Relaxed structures: F-43m AlAs(110) on R-3m CaGa2As2(11-20)

5 cells of AlAs(110) on 2 of CaGa2As2(11-20), with [1-1-2] along [1-100]; the film is strained by +1.4% and −0.8% in the plane and −0.1% along its normal. The learned potential PET-MAD placed the film on the substrate, for up to three pairs of terminations. DFT then relaxed up to 6 Å on each side of the interface, with the rest of the substrate held and the rest of the film rigid, and the same atoms of each slab alone.

The interface (45 Al, 93 As, 24 Ca and 48 Ga atoms), relaxed in r2SCAN+rVV10:
210
Lattice="6.8868 0 0 -2.2956 16.5934 0 0 0 53.76" pbc="T T F"
As 5.643 1.868 6.733
As 3.53 6.44 6.724
As 1.052 10.164 6.733
As -1.062 14.737 6.724
Ca 3.441 0.003 6.948
Ca 5.736 8.3 6.948
Ga 0.772 2.981 7.205
Ga 1.522 5.299 7.191
Ga 3.068 11.278 7.205
Ga 3.818 13.595 7.191
Ca 6.884 0 8.73
Ca 2.292 8.296 8.73
As 2.307 1.905 8.833
Ga 4.654 2.933 8.761
Ga 4.529 5.369 8.754
As -0.005 6.387 8.819
As 4.602 10.202 8.833
Ga 0.063 11.23 8.761
Ga -0.062 13.666 8.754
As 2.291 14.684 8.819
As 5.722 1.905 10.828
Ga 1.107 2.927 10.841
Ga 1.184 5.376 10.835
As 3.461 6.39 10.825
Ca 5.738 8.291 10.838
As 1.13 10.201 10.828
Ga 3.403 11.223 10.841
Ga 3.479 13.672 10.835
As -1.13 14.687 10.825
Ca 1.147 16.588 10.838
Ca 0 0 12.803
As 2.296 1.917 12.803
Ga 4.591 2.937 12.803
Ga 4.591 5.36 12.803
As 0 6.379 12.803
Ca 2.296 8.297 12.803
As 4.591 10.214 12.803
Ga 0 11.233 12.803
Ga 0 13.657 12.803
As 2.296 14.676 12.803
Ca 3.443 0 14.791
As 5.739 1.917 14.791
Ga 1.148 2.937 14.791
Ga 1.148 5.36 14.791
As 3.443 6.379 14.791
Ca -1.148 8.297 14.791
As 1.148 10.214 14.791
Ga 3.443 11.233 14.791
Ga 3.443 13.657 14.791
As -1.148 14.676 14.791
Ca 0 0 16.779
As 2.296 1.917 16.779
Ga 4.591 2.937 16.779
Ga 4.591 5.36 16.779
As 0 6.379 16.779
Ca 2.296 8.297 16.779
As 4.591 10.214 16.779
Ga 0 11.233 16.779
Ga 0 13.657 16.779
As 2.296 14.676 16.779
Ca 3.443 0 18.768
As 5.739 1.917 18.768
Ga 1.148 2.937 18.768
Ga 1.148 5.36 18.768
As 3.443 6.379 18.768
Ca -1.148 8.297 18.768
As 1.148 10.214 18.768
Ga 3.443 11.233 18.768
Ga 3.443 13.657 18.768
As -1.148 14.676 18.768
Ca 0 0 20.756
As 2.296 1.917 20.756
Ga 4.591 2.937 20.756
Ga 4.591 5.36 20.756
As 0 6.379 20.756
Ca 2.296 8.297 20.756
As 4.591 10.214 20.756
Ga 0 11.233 20.756
Ga 0 13.657 20.756
As 2.296 14.676 20.756
Ca 3.443 0 22.744
As 5.739 1.917 22.744
Ga 1.148 2.937 22.744
Ga 1.148 5.36 22.744
As 3.443 6.379 22.744
Ca -1.148 8.297 22.744
As 1.148 10.214 22.744
Ga 3.443 11.233 22.744
Ga 3.443 13.657 22.744
As -1.148 14.676 22.744
As 2.309 1.932 24.75
Ga 4.574 2.973 24.665
Ga 4.666 5.386 24.708
As 4.531 10.21 24.75
Ga -0.041 11.192 24.748
Ga -0.035 13.605 24.694
As 2.269 14.644 24.687
Ca 4.589 16.587 24.668
As 0.058 6.382 24.787
Ca 2.262 8.341 24.755
As -1.241 14.621 26.614
Ca 1.148 16.402 26.585
As 5.787 2.009 26.666
Ga 3.311 11.265 26.742
Ga 1.24 2.922 26.81
Ga 1.267 5.356 26.79
As 3.543 6.347 26.76
Ca 5.699 8.448 26.819
As 1.036 10.264 26.797
Ga 3.302 13.645 26.762
Ga 4.418 3.117 28.379
Ca 4.556 16.55 28.401
As 2.563 1.59 28.548
Ga 4.872 5.554 28.712
As 0.15 6.563 28.664
Ca 2.369 8.315 28.731
Ga -0.281 11.411 28.738
As 4.336 10.35 28.788
Ga -0.328 13.868 28.838
As 2.095 14.692 28.764
Al 2.909 11.128 30.706
As 4.431 7.057 30.826
As 0.567 10.18 30.751
As 2.842 13.624 30.83
As 2.071 3.991 30.857
Al -0.071 7.71 30.878
Al -1.742 14.616 30.905
Al 2.141 1.574 31.008
As 0.021 0.441 31.08
Al 4.267 4.653 31.392
As 3.531 0.417 32.774
As 3.832 10.343 32.847
Al -0.695 11.09 32.789
Al 1.464 14.53 32.775
As 1.157 7.068 32.926
Al 3.457 7.894 32.935
As -0.782 13.568 32.887
Al 5.809 1.22 33.015
As 5.844 3.693 32.96
Al 1.242 4.615 32.996
Al 2.587 11.208 34.84
As 2.537 13.684 34.844
Al 4.853 14.471 34.849
As 0.164 0.351 34.933
Al 2.457 1.188 34.862
As 2.429 3.672 34.924
Al 4.709 4.554 34.947
As 4.707 7.03 34.882
Al 0.12 7.909 34.944
As 0.275 10.359 34.911
As 3.623 0.382 36.895
Al 5.922 1.226 36.895
As 5.918 3.7 36.895
Al 1.331 4.545 36.895
As 1.327 7.019 36.895
Al 3.627 7.864 36.895
As 3.623 10.338 36.895
Al -0.965 11.182 36.895
As -0.968 13.656 36.895
Al 1.331 14.501 36.895
As 0.179 0.382 38.897
Al 2.479 1.226 38.898
As 2.475 3.7 38.897
Al 4.774 4.545 38.898
As 4.771 7.019 38.897
Al 0.183 7.864 38.898
As 0.18 10.338 38.897
Al 2.479 11.182 38.898
As 2.475 13.656 38.897
Al 4.774 14.501 38.898
As 3.623 0.382 40.9
Al 5.922 1.226 40.9
As 5.918 3.7 40.9
Al 1.331 4.545 40.9
As 1.327 7.019 40.9
Al 3.627 7.864 40.9
As 3.623 10.338 40.9
Al -0.965 11.182 40.9
As -0.968 13.656 40.9
Al 1.331 14.501 40.9
As 0.158 0.399 42.92
Al 2.468 1.238 42.88
As 2.454 3.718 42.92
Al 4.763 4.557 42.88
As 4.75 7.037 42.92
Al 0.172 7.876 42.88
As 0.159 10.355 42.92
Al 2.468 11.194 42.88
As 2.454 13.674 42.92
Al 4.763 14.513 42.88
As 3.63 0.373 44.88
As 5.925 3.692 44.88
As 1.334 7.01 44.88
As 3.63 10.329 44.88
As -0.962 13.648 44.88
Al 5.932 1.217 44.992
Al 1.341 4.536 44.992
Al 3.636 7.854 44.992
Al -0.955 11.173 44.992
Al 1.341 14.492 44.992
Al 2.126 1.473 46.426
Al 4.421 4.792 46.426
Al -0.17 8.111 46.426
Al 2.126 11.429 46.426
Al 4.421 14.748 46.426
As 0.04 0.47 47.109
As 2.335 3.789 47.109
As 4.631 7.107 47.109
As 0.04 10.426 47.109
As 2.335 13.745 47.109

The strained slab of F-43m AlAs(110) alone (45 Al and 45 As atoms), relaxed in r2SCAN+rVV10:
90
Lattice="6.8868 0 0 -2.2956 16.5934 0 0 0 30.24" pbc="T T F"
As -0.002 0.488 6.91
As 2.294 3.806 6.91
As 4.589 7.124 6.91
As -0.002 10.443 6.912
As 2.296 13.763 6.911
Al 2.086 1.489 7.594
Al 4.382 4.807 7.592
Al -0.21 8.126 7.592
Al 2.087 11.446 7.593
Al 4.384 14.764 7.592
Al 5.892 1.232 9.027
Al 1.302 4.551 9.027
Al 3.597 7.87 9.027
Al -0.994 11.188 9.028
Al 1.303 14.507 9.027
As 3.59 0.388 9.137
As 5.887 3.707 9.136
As 1.295 7.026 9.136
As 3.592 10.345 9.137
As -0.999 13.665 9.136
As 0.124 0.412 11.098
Al 2.432 1.252 11.136
As 2.419 3.731 11.098
Al 4.728 4.57 11.136
As 4.715 7.049 11.098
Al 0.137 7.889 11.136
As 0.124 10.368 11.099
Al 2.433 11.208 11.137
As 2.42 13.687 11.098
Al 4.728 14.526 11.135
As 3.586 0.397 13.116
Al 5.885 1.241 13.116
As 5.882 3.715 13.116
Al 1.294 4.56 13.116
As 1.29 7.034 13.116
Al 3.59 7.879 13.116
As 3.586 10.353 13.116
Al -1.002 11.197 13.116
As -1.005 13.671 13.116
Al 1.294 14.516 13.116
As 0.143 0.397 15.118
Al 2.442 1.241 15.118
As 2.438 3.715 15.118
Al 4.737 4.56 15.118
As 4.734 7.034 15.118
Al 0.146 7.879 15.118
As 0.143 10.353 15.118
Al 2.442 11.197 15.118
As 2.438 13.671 15.118
Al 4.737 14.516 15.118
As 3.586 0.397 17.121
Al 5.885 1.241 17.121
As 5.882 3.715 17.121
Al 1.294 4.56 17.121
As 1.29 7.034 17.121
Al 3.59 7.879 17.121
As 3.586 10.353 17.121
Al -1.002 11.197 17.121
As -1.005 13.671 17.121
Al 1.294 14.516 17.121
As 0.122 0.414 19.14
Al 2.431 1.253 19.101
As 2.417 3.733 19.14
Al 4.727 4.572 19.101
As 4.713 7.051 19.14
Al 0.135 7.891 19.101
As 0.122 10.37 19.14
Al 2.431 11.209 19.101
As 2.417 13.689 19.14
Al 4.727 14.528 19.101
As 3.593 0.388 21.101
As 5.888 3.706 21.101
As 1.297 7.025 21.101
As 3.593 10.344 21.101
As -0.998 13.662 21.101
Al 5.895 1.232 21.213
Al 1.304 4.551 21.213
Al 3.599 7.869 21.213
Al -0.992 11.188 21.213
Al 1.304 14.507 21.213
Al 2.089 1.488 22.647
Al 4.385 4.807 22.647
Al -0.207 8.125 22.647
Al 2.089 11.444 22.647
Al 4.385 14.763 22.647
As 0.003 0.485 23.33
As 2.298 3.804 23.33
As 4.594 7.122 23.33
As 0.003 10.441 23.33
As 2.298 13.76 23.33
